Relaxed surfaces of ZnTa13C14 (R-3)

Miller indices refer to the conventional cell with roughly a = 8.3 Å, c = 15.4 Å. A slab's termination, or an adsorbate's site, needn't be the most stable one. Unless it was free, the lattice is the bulk crystal's, which may come from another functional.

A (3-1-24) slab (70 C, 65 Ta and 5 Zn atoms), relaxed in r2SCAN:
140
Lattice="7.0533 0 0 -2.8249 19.7519 0 0 0 23.9767" pbc="T T F"
Zn 4.229 12.721 7.411
C -0.713 19.061 7.395
C 4.948 0.712 7.492
C 0.699 2.114 7.498
C 3.518 3.513 7.5
C 6.337 4.933 7.46
C 2.121 6.338 7.462
C 4.932 7.744 7.454
C 0.715 9.161 7.46
C 3.512 10.526 7.503
C -0.655 11.981 7.477
C 2.07 13.429 7.508
C -2.108 14.889 7.509
C 0.691 16.227 7.49
C 3.509 17.65 7.483
Ta 4.236 5.654 7.596
Ta 2.807 8.444 7.642
Ta 1.448 11.288 7.648
Ta 7.049 0.014 7.684
Ta 2.801 1.39 7.684
Ta 5.628 2.824 7.678
Ta 1.418 4.218 7.677
Ta -0.005 7.041 7.656
Ta 5.634 9.873 7.662
Ta -0.031 14.11 7.652
Ta 2.823 15.509 7.67
Ta -1.41 16.961 7.683
Ta 1.424 18.35 7.677
C 4.234 5.661 9.676
C 2.817 8.463 9.735
Ta 0.703 9.172 9.75
C -1.406 9.881 9.748
C 1.403 11.284 9.733
Ta -0.795 12.009 9.712
C -0.008 14.101 9.733
C 1.419 18.334 9.719
Zn -0.738 19.052 9.705
C 7.018 0.018 9.759
Ta 4.866 0.719 9.795
C 2.812 1.442 9.76
Ta 0.728 2.129 9.779
C 5.627 2.821 9.763
Ta 3.525 3.586 9.835
C 1.413 4.225 9.775
Ta -0.688 4.94 9.789
Ta 2.086 6.317 9.784
C -0.013 7.063 9.75
Ta 4.938 7.771 9.768
Ta 3.564 10.642 9.761
C 4.224 12.681 9.793
Ta 2.18 13.379 9.761
Ta 4.874 14.724 9.772
C 2.808 15.525 9.756
Ta 0.695 16.217 9.786
C -1.404 16.896 9.756
Ta 3.58 17.616 9.789
Ta -1.395 9.952 11.943
Ta 1.411 18.345 11.865
Ta 7.045 0.001 11.994
C 4.945 0.712 12.004
Ta 2.799 1.332 12.034
C 0.699 2.125 12.01
Ta 5.633 2.839 11.986
C 3.539 3.502 12
Ta 1.463 4.222 11.995
C -0.68 4.916 11.991
Zn 4.228 5.642 11.988
C 2.083 6.368 11.986
Ta -0.06 7.063 11.982
C 4.918 7.782 11.977
Ta 2.824 8.445 11.991
C 0.704 9.159 11.966
C 3.512 10.572 11.973
Ta 1.412 11.283 11.983
C -0.696 12.007 11.968
C 2.119 13.403 11.981
Ta -0.016 14.059 11.983
C -2.115 14.821 11.979
Ta 2.816 15.518 11.988
C 0.694 16.215 11.997
Ta -1.405 16.977 11.994
C 3.513 17.633 11.995
C -0.725 19.03 12.009
Ta 4.221 12.691 12.111
Ta 4.932 7.698 14.142
C 0 0 14.243
Ta 4.893 0.642 14.216
C 2.809 1.403 14.228
Ta 0.701 2.113 14.227
C 5.64 2.821 14.242
Ta 3.519 3.513 14.208
C 1.417 4.222 14.226
Ta -0.682 4.967 14.193
Ta 2.091 6.344 14.188
C -0.01 7.06 14.202
C 2.83 8.463 14.214
Ta 0.676 9.155 14.198
C 5.645 9.842 14.216
Ta 3.591 10.565 14.182
C 1.438 11.266 14.218
Ta 2.052 13.42 14.187
C -0.017 14.141 14.221
Ta -2.116 14.819 14.191
C 2.824 15.511 14.221
Ta 0.758 16.312 14.204
C -1.413 16.935 14.243
Ta 3.452 17.657 14.216
C 1.408 18.355 14.184
C 4.223 5.623 14.3
Zn -0.683 11.984 14.272
C 4.213 12.702 14.258
Ta -0.626 19.027 14.265
Ta 2.823 1.411 16.315
Ta 5.65 2.84 16.335
Ta 1.409 4.243 16.321
Ta -0.014 7.066 16.3
Ta 2.829 8.461 16.298
Ta -1.397 9.894 16.293
Ta 1.407 11.27 16.293
Ta 4.208 12.686 16.3
Ta -0.011 14.075 16.294
Ta 2.809 15.528 16.307
Ta -1.39 16.926 16.325
Ta 4.184 19.748 16.329
Ta 4.22 5.63 16.38
C 4.945 0.758 16.474
C 0.688 2.123 16.517
C 3.525 3.54 16.523
C 6.336 4.946 16.514
C 2.12 6.351 16.516
C 4.939 7.771 16.477
C 0.705 9.171 16.479
C 3.509 10.573 16.484
C 2.123 13.387 16.494
C -2.113 14.809 16.487
C 0.687 16.147 16.468
C 3.562 17.607 16.469
C -0.766 19.055 16.5
C -0.708 11.975 16.582
Zn 1.403 18.316 16.565

A (2-1-13) slab (56 C, 52 Ta and 4 Zn atoms), relaxed in r2SCAN with the first 42 atoms held:
112
Lattice="7.0533 0 0 2.1142 13.5877 0 0 0 27.7344" pbc="T T F"
C 8.461 10.767 11.503
Ta 6.345 11.462 11.653
C 4.237 12.18 11.708
Ta 2.123 12.835 11.925
C 7.06 13.556 11.965
Ta 2.805 0.628 12.078
C 0.697 1.361 12.191
Ta 5.641 2.05 12.314
C 3.531 2.74 12.437
Ta 1.423 3.473 12.549
C 6.336 4.133 12.663
Ta 4.22 4.854 12.702
C 2.106 5.508 12.919
Ta 7.051 6.227 12.975
C 4.935 6.922 13.125
Ta 2.798 7.546 13.216
C 7.756 8.32 13.365
Ta 5.608 9.021 13.47
C 3.532 9.671 13.584
Ta 8.538 10.388 13.697
C 6.372 11.088 13.799
Zn 4.228 11.792 13.935
C 2.085 12.497 14.071
Ta 6.973 13.196 14.173
C 2.811 0.326 14.286
Ta 0.735 0.976 14.4
C 5.64 1.677 14.505
Ta 3.545 2.451 14.654
C 1.407 3.075 14.745
Ta 6.345 3.77 14.895
C 4.237 4.489 14.951
Ta 2.123 5.143 15.168
C 7.06 5.864 15.207
Ta 4.919 6.524 15.321
C 2.811 7.257 15.434
Ta 7.755 7.947 15.556
C 5.645 8.636 15.679
Ta 3.538 9.369 15.792
C 8.45 10.029 15.905
Ta 6.334 10.75 15.945
C 4.22 11.405 16.162
Ta 2.112 12.123 16.217
Zn 6.854 0.391 7.468
C 4.84 0.891 7.541
C 0.749 2.204 7.738
Ta 2.9 1.617 7.829
C 3.523 3.543 8.04
Ta 5.699 2.859 8.097
C 6.343 4.929 8.216
Ta 1.397 4.242 8.339
C 2.116 6.307 8.377
Ta 4.254 5.575 8.549
C 4.948 7.666 8.694
Ta 7.047 6.958 8.777
C 7.751 9.054 8.919
Ta 2.814 8.307 8.997
C 3.53 10.409 9.149
Ta 5.64 9.703 9.217
Ta 8.468 11.069 9.442
C 6.335 11.785 9.383
Ta 4.932 0.223 9.646
Ta 4.214 12.436 9.578
C 2.121 13.163 9.592
C 2.819 1.018 9.835
Ta 0.658 1.603 10.015
C 5.649 2.418 10.118
Ta 3.528 3.102 10.292
C 1.43 3.785 10.358
Ta 6.417 4.515 10.52
C 4.257 5.21 10.56
Zn 2.116 5.896 10.666
C 7.027 6.613 10.813
Ta 4.868 7.323 10.974
C 2.805 7.997 11.043
Ta 7.787 8.659 11.205
C 5.641 9.375 11.261
Ta 3.532 10.118 11.457
C 7.052 12.829 16.365
Ta 4.928 13.468 16.423
C 0.707 0.623 16.605
Ta 5.619 1.345 16.667
C 3.544 1.999 16.825
Ta 1.478 2.68 16.898
C 6.378 3.382 17.054
Zn 4.229 4.095 17.198
C 2.089 4.785 17.313
Ta 6.986 5.485 17.351
C 4.92 6.203 17.498
Ta 2.805 6.883 17.577
C 7.746 7.594 17.776
Ta 5.689 8.427 17.931
C 3.527 8.972 18.05
C 6.339 10.441 18.243
Ta 4.245 11.166 18.264
Ta 8.467 9.749 18.369
Ta 7.051 12.513 18.418
C 2.128 11.801 18.482
Ta 0.708 0.295 18.65
C 4.932 13.162 18.736
Ta 3.537 1.678 18.872
C 5.653 0.939 18.953
Ta 6.359 3.019 19.089
C 1.4 2.322 19.173
Ta 2.086 4.417 19.325
C 4.234 3.666 19.494
Ta 4.961 5.706 19.507
C 7.061 5.068 19.648
C 2.834 6.41 19.837
Ta 7.676 7.2 19.813
Ta 3.5 8.284 20.047
C 5.593 7.741 20.073
C 1.576 9.047 20.279

A (10-11) slab (56 C, 52 Ta and 4 Zn atoms), relaxed in r2SCAN:
112
Lattice="7.0533 0 0 -2.8249 13.458 0 0 0 27.9952" pbc="T T F"
Zn -2.602 13.111 7.534
C 4.414 5.853 7.725
C -0.59 12.62 7.656
Ta -0.721 5.16 8.097
C 3.491 11.394 8.087
Ta 1.338 11.952 8.087
C 1.371 4.645 8.157
Ta 3.444 4.129 8.514
C 5.663 3.351 8.624
C 0.712 10.098 8.619
Ta -1.469 10.792 8.564
C 2.838 2.101 9.044
Ta 0.746 2.729 9.025
C 4.945 8.824 9.043
Ta 2.841 9.49 9.02
Ta 4.935 1.522 9.432
C -0.008 0.752 9.499
Ta 4.239 6.84 9.517
C 2.11 7.526 9.527
Ta 0.006 8.254 9.466
Ta 2.132 0.137 9.625
C -0.705 6.134 9.966
C 1.41 12.86 9.969
Ta 1.453 5.605 10.183
Ta 3.559 12.297 10.258
C 3.522 4.835 10.46
C -1.415 11.54 10.488
Ta 5.628 4.167 10.782
Ta 0.695 10.898 10.782
C 0.701 3.485 10.959
C 2.811 10.217 10.958
Ta 2.786 2.774 11.26
Ta 4.883 9.482 11.282
C 4.938 2.149 11.415
C -0.004 8.878 11.433
Ta 0.032 1.459 11.726
Ta 2.165 8.196 11.748
C 2.134 0.806 11.842
C 4.245 7.537 11.843
Ta 4.213 0.129 12.1
Ta -0.73 6.855 12.124
C 1.397 6.216 12.36
C 3.511 12.944 12.376
Ta 3.527 5.622 12.511
Ta -1.404 12.347 12.528
C 5.64 4.879 12.854
C 0.7 11.611 12.857
Ta 0.762 4.194 13.043
Ta 2.865 10.923 13.035
C 2.818 3.591 13.31
C -2.12 10.319 13.314
Ta 4.864 2.901 13.492
Ta -0.075 9.624 13.512
C -0.032 2.238 13.776
C 2.074 8.967 13.784
Zn 2.118 1.553 13.992
Zn 4.225 8.28 14.003
C 4.269 0.866 14.211
C -0.678 7.594 14.219
Ta 6.417 0.209 14.483
Ta 1.479 6.932 14.503
C 3.525 6.242 14.685
C -1.415 12.972 14.681
Ta 5.58 5.638 14.953
Ta 0.653 12.367 14.961
C 0.703 4.954 15.141
C 2.818 11.68 15.138
Ta 2.816 4.211 15.484
Ta -2.131 10.943 15.467
C 4.946 3.617 15.635
C 0.007 10.346 15.619
Ta 0.019 2.977 15.871
Ta 2.13 9.704 15.895
Ta 4.177 1.637 16.247
C 2.098 2.295 16.152
C 4.208 9.026 16.154
Ta -0.742 8.374 16.269
C 6.346 0.955 16.562
C 1.405 7.684 16.58
Ta 1.46 0.351 16.713
Ta 3.556 7.059 16.735
C 5.641 6.348 17.036
C 0.707 13.073 17.037
Ta 0.715 5.666 17.213
Ta 2.823 12.392 17.213
C 2.821 4.998 17.535
C -2.121 11.751 17.507
Ta -0.041 10.994 17.737
Ta 4.889 4.228 17.812
C -0.006 3.699 18.029
C 2.108 10.431 18.026
Ta 4.21 9.695 18.371
Ta 6.337 1.578 18.529
C 4.233 2.307 18.468
Ta 2.104 2.992 18.478
C -0.702 9.081 18.497
Ta 1.407 8.311 18.563
Ta 3.502 0.343 18.975
C 1.397 1.008 18.952
Ta -1.457 7.103 18.97
C 3.505 7.731 18.951
C 0.68 6.482 19.371
Ta -2.067 12.499 19.431
C 2.806 13.193 19.376
Ta 2.899 5.704 19.481
C 4.972 5.187 19.838
Ta 0.01 4.673 19.898
Ta 2.18 11.339 19.908
C 0.027 11.896 19.908
C 1.929 3.98 20.271
C 4.108 10.671 20.339
Zn -0.933 10.18 20.461
